Relaxed point defects in Ra4SrZr5O15 (R-3m)

Each is one defect in a periodic cell, named by the atoms that it adds and removes. Nearby atoms may have rearranged, and its site needn't be the most stable one. Unless it was free, the lattice is the bulk crystal's, which may come from another functional.

O in place of one Zr atom (O46Ra12Sr3Zr14, charge -5, atomic moments summing to 0.9 μB), loosely relaxed in r2SCAN:
75
Lattice="-8.969 -5.1782 0 -8.969 5.1782 0 -2.9897 -1.7261 -12.1886" pbc="T T T"
O -13.358 -4.484 -12.175
O -6.193 -1.545 -12.109
O -16.591 0.743 -12.109
O -13.52 0.786 -11.94
O -9.723 0.12 -11.821
Zr -11.869 0.037 -11.088
Zr -9.078 -5.203 -11.028
Zr -6.076 0.119 -11.038
Ra -6.062 -3.449 -9.921
Ra -12.011 -3.42 -9.784
O -8.995 -3.415 -9.777
O -16.507 -0.893 -9.77
O -4.565 -0.909 -9.783
O -7.596 -0.741 -9.766
O -11.896 1.738 -9.77
O -10.535 -5.969 -9.678
O -14.932 -3.45 -9.66
O -13.501 -0.854 -9.741
Ra -8.989 1.786 -9.741
O -10.68 -0.95 -9.568
Zr -14.959 -1.674 -8.599
Zr -9.041 -1.702 -8.614
Zr -3.07 -1.717 -8.588
O -4.531 -2.599 -7.352
O -7.506 -2.526 -7.366
O -12.066 -5.175 -7.336
Ra -9.025 -5.154 -7.327
O -16.505 -2.576 -7.329
O -13.49 -2.557 -7.317
O -10.466 -2.646 -7.291
O -15.017 0.027 -7.343
Ra -12.017 0.011 -7.335
O -9.046 0.021 -7.331
Ra -6.041 0.026 -7.337
O -10.523 2.624 -7.332
Zr -12.004 -3.475 -6.108
Zr -6.029 -3.415 -6.131
Zr -9.062 1.756 -6.112
O -7.553 -4.243 -5.006
O -10.527 -4.314 -4.886
O -12.011 -1.76 -4.936
Ra -15.009 -1.721 -4.894
Ra -9.042 -1.718 -4.894
O -6.063 -1.694 -4.926
O -13.538 0.862 -4.902
O -10.541 0.853 -4.918
O -7.583 0.898 -4.923
O -4.569 0.886 -4.908
O -9.021 3.475 -4.91
Ra -3.045 -1.718 -4.589
Zr -8.937 -5.146 -3.614
Zr -12.06 -0.072 -3.619
Zr -6.092 0.037 -3.637
O -16.307 -0.768 -2.626
O -8.917 -3.397 -2.471
O -10.548 -0.969 -2.456
O -13.549 -0.911 -2.493
O -7.601 -0.791 -2.454
O -4.712 -0.795 -2.518
O -1.363 -0.751 -2.465
O -11.994 1.529 -2.478
Ra -9.211 1.78 -2.462
O -6.044 1.768 -2.456
Ra -12.037 -3.572 -2.403
Ra -14.875 1.765 -2.395
Zr -15.052 -1.769 -1.15
Zr -9.03 -1.721 -1.205
O -8.085 3.12 -0.43
Sr -5.612 -0.377 -0.216
O -13.268 -2.245 -0.072
Sr -0.732 -0.257 -0.131
Sr -11.987 0.551 -0.142
O -7.449 -2.397 -0.008
O -15.066 -0.006 -0.003
O -9.2 0.016 -0.031
